Relaxed point defects in In5Al7S18 (P1)

Each is one defect in a periodic cell, named by the atoms that it adds and removes. Nearby atoms may have rearranged, and its site needn't be the most stable one. Unless it was free, the lattice is the bulk crystal's, which may come from another functional.

Be in place of one Al atom (Al20BeIn15S54, charge -1), relaxed in r2SCAN:
90
Lattice="0.0065 -11.6559 -0.0506 -10.1299 -5.8223 -0.0492 -0.0424 -0.0779 -17.8557" pbc="T T T"
S -9.125 -11.709 -17.677
S -2.368 -11.7 -17.671
S -5.76 -5.893 -17.639
Al -4.595 -11.632 -17.379
Al -7.997 -5.783 -17.37
Al -1.25 -5.843 -17.389
S -7.765 -9.528 -15.431
S -1.011 -9.509 -15.44
S -4.39 -3.711 -15.411
S -4.769 -11.685 -15.112
S -1.411 -5.855 -15.106
S -8.169 -5.836 -15.103
In -9.001 -11.657 -15.019
In -2.213 -11.643 -15.017
In -5.619 -5.841 -14.981
S -7.737 -13.788 -14.691
S -4.363 -7.977 -14.656
S -0.988 -2.143 -14.628
Al -9.136 -15.532 -14.538
Al -5.748 -9.731 -14.496
Al -2.371 -3.899 -14.474
S -9.198 -15.759 -12.252
S -9.182 -11.467 -12.343
S -2.414 -11.469 -12.339
S -5.803 -5.643 -12.313
S -5.826 -9.942 -12.211
S -2.449 -4.11 -12.187
In -7.895 -13.59 -12.008
In -4.518 -7.769 -11.975
In -1.141 -1.939 -11.945
S -5.423 -13.594 -11.667
S -8.799 -7.76 -11.653
S -2.046 -7.763 -11.631
Al -7.963 -9.825 -11.461
Al -1.203 -9.827 -11.449
Al -4.585 -4.001 -11.43
S -8.137 -13.664 -9.341
S -4.765 -7.846 -9.321
S -1.393 -2.024 -9.282
S -7.781 -10.007 -9.19
S -1.019 -10.017 -9.183
S -4.402 -4.183 -9.159
In -5.656 -13.633 -8.974
In -9.042 -7.804 -8.96
In -2.281 -7.802 -8.939
S -4.422 -11.488 -8.661
S -7.799 -5.665 -8.642
S -1.054 -5.664 -8.591
Al -8.983 -11.795 -8.458
Al -2.215 -11.805 -8.455
Al -5.591 -5.979 -8.428
S -5.717 -13.866 -6.325
S -2.363 -8.079 -6.329
S -9.115 -8.032 -6.312
S -1.984 -11.756 -6.186
S -8.731 -11.73 -6.193
S -5.357 -5.93 -6.162
In -4.526 -11.683 -5.954
In -7.898 -5.865 -5.94
In -1.144 -5.937 -5.838
S -9.159 -15.384 -5.727
S -5.794 -9.562 -5.656
S -2.409 -3.773 -5.623
Al -7.77 -13.649 -5.466
Al -4.375 -7.843 -5.379
Al -1.039 -2.026 -5.392
S -4.363 -11.901 -3.317
S -1.068 -6.186 -3.265
S -7.776 -6.041 -3.304
S -7.725 -13.441 -3.201
S -4.217 -7.655 -3.142
S -0.982 -1.82 -3.124
In -9.127 -15.586 -3.027
In -5.6 -9.726 -2.954
In -2.275 -4.048 -2.943
S -8.085 -9.788 -2.573
S -1.414 -9.689 -2.579
Al -5.578 -13.575 -2.483
Al -8.96 -7.739 -2.466
S -4.753 -3.985 -2.537
Be -2.185 -7.745 -2.424
S -8.97 -15.556 -0.378
S -5.578 -9.733 -0.307
S -2.245 -7.61 -0.285
S -2.202 -3.903 -0.299
S -5.605 -13.467 -0.204
Al -1.158 -9.64 -0.18
S -8.989 -7.633 -0.186
Al -7.873 -9.693 -0.097
Al -4.497 -3.875 -0.075

Be in place of one Al atom (Al20BeIn15S54, charge +1), loosely relaxed in r2SCAN:
90
Lattice="0.0065 -11.6559 -0.0506 -10.1299 -5.8223 -0.0492 -0.0424 -0.0779 -17.8557" pbc="T T T"
S -9.121 -11.766 -17.692
S -2.388 -11.596 -17.692
S -5.847 -5.824 -17.668
Al -1.226 -9.679 -17.455
Al -4.627 -11.548 -17.374
Al -1.214 -5.906 -17.398
Al -8.077 -5.761 -17.365
S -4.385 -3.71 -15.451
S -7.823 -9.542 -15.437
S -1.093 -9.494 -15.178
S -4.815 -11.659 -15.124
S -1.427 -5.873 -15.135
S -8.23 -5.835 -15.109
In -9.016 -11.679 -14.976
In -5.67 -5.813 -14.985
In -2.305 -11.712 -14.891
S -7.749 -13.807 -14.684
S -4.418 -7.951 -14.705
S -1.002 -2.149 -14.664
Al -5.797 -9.7 -14.497
Al -2.376 -3.909 -14.483
Al -9.115 -15.547 -14.435
S -9.199 -11.487 -12.325
S -2.428 -11.525 -12.27
S -5.817 -5.625 -12.343
S -9.169 -15.785 -12.183
S -5.832 -9.945 -12.232
S -2.452 -4.138 -12.211
In -7.886 -13.591 -11.966
In -4.536 -7.761 -12.01
In -1.132 -1.99 -11.917
S -5.413 -13.577 -11.681
S -8.796 -7.772 -11.68
S -2.053 -7.798 -11.671
Al -7.964 -9.836 -11.469
Al -4.591 -3.989 -11.453
Al -1.197 -9.858 -11.432
S -4.8 -7.854 -9.375
S -8.11 -13.679 -9.312
S -1.367 -2.069 -9.261
S -7.777 -10.012 -9.197
S -1.009 -10.03 -9.176
S -4.384 -4.185 -9.186
In -5.625 -13.629 -8.982
In -9.015 -7.8 -8.984
In -2.321 -7.833 -9.017
S -4.409 -11.474 -8.668
S -7.794 -5.659 -8.668
Al -8.953 -11.802 -8.453
Al -2.203 -11.829 -8.483
Al -5.585 -5.976 -8.478
S -1.056 -5.718 -8.514
S -2.475 -8.206 -6.423
S -5.616 -13.887 -6.307
S -9.033 -8.045 -6.286
S -8.683 -11.755 -6.18
S -1.977 -11.845 -6.21
S -5.314 -5.909 -6.202
In -4.515 -11.663 -5.984
In -7.835 -5.87 -5.992
In -1.075 -6.2 -5.907
S -9.052 -15.397 -5.757
S -5.857 -9.583 -5.645
Al -7.673 -13.661 -5.487
Al -4.437 -7.854 -5.417
Al -0.921 -2.008 -5.348
S -2.102 -3.96 -5.223
S -1.29 -9.059 -3.356
S -0.932 -7.005 -3.37
S -4.353 -11.822 -3.298
S -7.677 -6.027 -3.276
S -7.697 -13.408 -3.206
In -8.993 -15.592 -3.051
S -4.394 -7.603 -3.144
S -0.947 -1.454 -3.108
In -5.747 -9.735 -2.986
In -2.349 -3.519 -2.79
S -8.24 -9.774 -2.575
Al -5.581 -13.481 -2.455
S -4.76 -3.896 -2.519
Al -8.941 -7.663 -2.431
Be -2.544 -7.78 -2.282
S -9.174 -15.584 -0.42
S -5.656 -9.694 -0.344
S -2.196 -3.974 -0.344
S -5.6 -13.405 -0.186
S -2.278 -7.712 -0.227
S -9.045 -7.621 -0.168
Al -7.94 -9.694 -0.071
Al -4.547 -3.834 -0.042

Be in place of one Al atom (Al20BeIn15S54, charge +3), loosely relaxed in r2SCAN:
90
Lattice="0.0065 -11.6559 -0.0506 -10.1299 -5.8223 -0.0492 -0.0424 -0.0779 -17.8557" pbc="T T T"
S -9.294 -15.629 -17.738
S -9.108 -11.7 -17.641
S -5.831 -5.911 -17.636
Al -4.768 -11.614 -17.358
S -2.453 -11.538 -17.331
Al -1.216 -5.806 -17.35
Al -8.005 -5.948 -17.158
S -9.685 -14.732 -15.857
S -7.78 -9.417 -15.426
S -4.401 -3.786 -15.412
S -7.927 -13.963 -15.184
S -5.111 -11.808 -15.106
S -1.396 -5.939 -15.083
In -9.005 -11.496 -14.984
S -8.11 -5.953 -14.929
In -5.558 -5.952 -14.935
In -2.657 -12.065 -14.788
S -4.28 -8.081 -14.656
S -1.042 -2.228 -14.652
Al -5.786 -9.707 -14.44
Al -2.4 -4.004 -14.433
Be -8.658 -15.794 -14.297
S -9.064 -11.595 -12.394
S -2.378 -11.479 -12.375
S -9.141 -15.719 -12.323
S -5.78 -5.719 -12.293
S -5.788 -9.981 -12.186
S -2.47 -4.152 -12.162
In -4.483 -7.816 -11.911
In -1.133 -2.023 -11.884
S -5.511 -13.653 -11.702
S -8.801 -7.835 -11.695
S -2.007 -7.743 -11.664
In -7.966 -13.675 -11.587
Al -7.925 -9.875 -11.458
Al -1.16 -9.787 -11.51
Al -4.613 -4.04 -11.414
S -4.713 -7.887 -9.271
S -1.373 -2.047 -9.266
S -7.737 -10.031 -9.194
S -0.98 -10.026 -9.247
S -4.359 -4.195 -9.154
S -8.102 -13.713 -9.103
In -9.014 -7.835 -8.979
In -5.567 -13.662 -8.892
In -2.233 -7.827 -8.941
S -4.399 -11.491 -8.691
S -7.765 -5.696 -8.715
S -1.025 -5.668 -8.622
Al -2.185 -11.799 -8.48
Al -8.953 -11.754 -8.391
Al -5.557 -5.993 -8.45
S -9.103 -8.017 -6.292
S -2.348 -8.033 -6.263
S -5.676 -13.84 -6.249
S -1.957 -11.686 -6.207
S -5.359 -5.868 -6.172
S -8.742 -11.634 -6.132
In -7.882 -5.863 -6.059
In -4.493 -11.646 -5.993
In -1.176 -5.839 -5.952
S -9.132 -15.328 -5.899
S -5.811 -9.551 -5.675
S -2.427 -3.708 -5.614
Al -7.755 -13.561 -5.499
Al -4.421 -7.804 -5.456
Al -1.037 -1.958 -5.404
In -9.134 -15.568 -3.419
S -4.412 -11.895 -3.307
S -0.984 -6.054 -3.275
S -7.806 -5.964 -3.254
S -7.795 -13.461 -3.186
S -4.417 -7.592 -3.17
S -1.037 -1.72 -3.12
In -5.736 -9.788 -3.029
In -2.312 -3.934 -2.97
S -1.406 -9.795 -2.687
S -8.189 -9.735 -2.559
Al -5.604 -13.609 -2.514
Al -9.028 -7.667 -2.457
Al -2.28 -7.66 -2.499
S -4.77 -4.016 -2.528
Al -1.398 -9.709 -0.429
S -5.625 -9.698 -0.347
S -2.219 -3.937 -0.308
S -5.615 -13.491 -0.232
S -2.295 -7.652 -0.186
S -9.109 -7.609 -0.159
Al -7.918 -9.643 -0.124
Al -4.518 -3.91 -0.066

Be in place of one Al atom (Al20BeIn15S54, atomic moments summing to 0.6 μB), loosely relaxed in r2SCAN:
90
Lattice="0.0065 -11.6559 -0.0506 -10.1299 -5.8223 -0.0492 -0.0424 -0.0779 -17.8557" pbc="T T T"
Al -1.161 -9.805 -17.76
S -9.075 -11.732 -17.692
S -2.365 -11.742 -17.648
S -5.749 -5.901 -17.648
Al -4.604 -11.628 -17.375
Al -7.979 -5.823 -17.37
Al -1.177 -5.82 -17.426
S -7.764 -9.531 -15.442
S -1.04 -9.539 -15.37
S -4.383 -3.711 -15.427
S -1.408 -5.876 -15.158
S -4.789 -11.684 -15.116
S -8.171 -5.853 -15.109
In -8.989 -11.661 -15.011
In -2.253 -11.707 -14.955
In -5.619 -5.832 -14.972
S -7.739 -13.8 -14.703
S -4.363 -7.969 -14.672
S -0.974 -2.168 -14.635
Al -9.115 -15.55 -14.522
Al -5.75 -9.719 -14.495
Al -2.367 -3.917 -14.486
S -9.179 -11.475 -12.355
S -2.416 -11.496 -12.314
S -5.801 -5.652 -12.321
S -9.195 -15.768 -12.249
S -5.82 -9.94 -12.218
S -2.448 -4.136 -12.203
In -7.888 -13.597 -12.003
In -4.511 -7.774 -11.968
In -1.138 -1.97 -11.932
S -5.416 -13.595 -11.684
S -8.798 -7.766 -11.659
S -2.039 -7.772 -11.648
Al -7.958 -9.83 -11.467
Al -1.202 -9.835 -11.445
Al -4.583 -4.004 -11.441
S -8.131 -13.666 -9.338
S -4.763 -7.844 -9.315
S -1.383 -2.028 -9.271
S -7.769 -10.007 -9.197
S -1.01 -10.01 -9.18
S -4.393 -4.176 -9.169
In -5.649 -13.629 -8.989
In -9.029 -7.804 -8.964
In -2.279 -7.802 -8.954
S -4.414 -11.486 -8.668
S -7.797 -5.657 -8.641
S -1.049 -5.663 -8.611
Al -8.974 -11.791 -8.465
Al -2.205 -11.799 -8.46
Al -5.586 -5.967 -8.437
S -5.725 -13.856 -6.323
S -2.364 -8.059 -6.321
S -9.104 -8.027 -6.301
S -8.738 -11.717 -6.194
S -1.981 -11.727 -6.186
S -5.359 -5.896 -6.166
In -4.53 -11.674 -5.981
In -7.897 -5.856 -5.955
In -1.154 -5.9 -5.893
S -9.17 -15.377 -5.685
S -5.799 -9.551 -5.663
S -2.412 -3.737 -5.641
Al -7.774 -13.628 -5.463
Al -4.392 -7.818 -5.414
Al -1.031 -1.995 -5.403
S -4.35 -11.875 -3.323
S -7.762 -6.051 -3.293
S -1.096 -6.14 -3.293
S -7.724 -13.404 -3.189
S -4.281 -7.611 -3.165
S -0.989 -1.78 -3.128
In -9.048 -15.577 -3.034
In -5.626 -9.725 -2.979
In -2.308 -4.001 -2.988
S -8.099 -9.791 -2.576
Be -2.287 -7.644 -2.558
Al -5.568 -13.549 -2.483
S -1.383 -9.542 -2.467
Al -8.968 -7.74 -2.464
S -4.768 -3.968 -2.542
S -8.988 -15.596 -0.374
S -2.12 -7.678 -0.374
S -5.56 -9.723 -0.325
S -2.2 -3.935 -0.337
S -5.602 -13.464 -0.206
S -8.997 -7.65 -0.185
Al -7.855 -9.694 -0.098
Al -4.498 -3.876 -0.072

Be in place of one Al atom (Al20BeIn15S54, charge +2, atomic moments summing to 0.6 μB), loosely relaxed in r2SCAN:
90
Lattice="0.0065 -11.6559 -0.0506 -10.1299 -5.8223 -0.0492 -0.0424 -0.0779 -17.8557" pbc="T T T"
S -5.813 -5.912 -17.653
S -9.091 -11.694 -17.617
Al -4.701 -11.59 -17.362
Al -1.205 -5.83 -17.361
S -2.388 -11.488 -17.331
Al -8.038 -5.838 -17.297
S -9.846 -14.618 -15.528
S -7.766 -9.393 -15.414
S -4.43 -3.768 -15.416
S -5.062 -11.789 -15.113
S -1.412 -5.891 -15.088
S -8.024 -13.91 -15.049
In -9.021 -11.449 -14.975
S -8.149 -5.892 -15.037
In -5.614 -5.94 -14.981
In -2.595 -11.997 -14.824
S -4.294 -8.054 -14.654
S -1.043 -2.215 -14.647
Al -5.775 -9.707 -14.444
Al -2.43 -3.973 -14.45
Be -8.791 -15.82 -14.257
S -9.087 -11.585 -12.373
S -2.364 -11.461 -12.39
S -5.801 -5.714 -12.319
S -9.109 -15.793 -12.232
S -5.787 -9.973 -12.186
S -2.495 -4.135 -12.175
In -4.479 -7.797 -11.943
In -1.135 -2.016 -11.903
S -5.52 -13.641 -11.707
S -8.802 -7.837 -11.69
S -1.997 -7.747 -11.663
In -7.977 -13.686 -11.62
Al -7.924 -9.877 -11.451
Al -1.14 -9.789 -11.489
Al -4.64 -4.035 -11.432
S -4.733 -7.869 -9.299
S -1.393 -2.034 -9.285
S -7.747 -10.034 -9.187
S -1.005 -10.023 -9.224
S -4.394 -4.196 -9.17
S -8.127 -13.725 -9.119
In -9.034 -7.836 -8.975
In -5.602 -13.665 -8.893
In -2.256 -7.818 -8.94
S -4.422 -11.5 -8.684
S -7.803 -5.691 -8.681
S -1.029 -5.67 -8.618
Al -2.209 -11.801 -8.474
Al -8.959 -11.77 -8.389
Al -5.593 -5.991 -8.45
S -5.698 -13.849 -6.255
S -9.124 -8.035 -6.315
S -2.36 -8.036 -6.278
S -1.973 -11.711 -6.206
S -5.373 -5.88 -6.182
S -8.743 -11.676 -6.133
In -4.507 -11.661 -5.975
In -7.91 -5.868 -5.999
In -1.169 -5.854 -5.936
S -9.149 -15.368 -5.735
S -5.808 -9.554 -5.667
S -2.44 -3.726 -5.618
Al -7.773 -13.609 -5.454
Al -4.424 -7.802 -5.45
Al -1.046 -1.982 -5.406
S -4.377 -11.878 -3.303
S -7.755 -6.072 -3.31
S -0.988 -6.06 -3.281
S -7.755 -13.434 -3.167
S -4.412 -7.577 -3.168
In -9.039 -15.619 -3.129
S -1.014 -1.754 -3.126
In -5.714 -9.777 -3.011
In -2.313 -3.948 -2.962
S -1.447 -9.803 -2.779
S -8.167 -9.797 -2.562
Al -5.585 -13.573 -2.497
Al -8.998 -7.725 -2.462
Al -2.265 -7.696 -2.506
S -4.772 -3.99 -2.532
Al -1.217 -9.738 -0.518
S -9.095 -15.631 -0.384
S -5.601 -9.686 -0.334
S -2.218 -3.955 -0.309
S -5.574 -13.463 -0.218
S -2.207 -7.694 -0.204
S -9.062 -7.635 -0.179
Al -7.897 -9.651 -0.117
Al -4.516 -3.911 -0.064
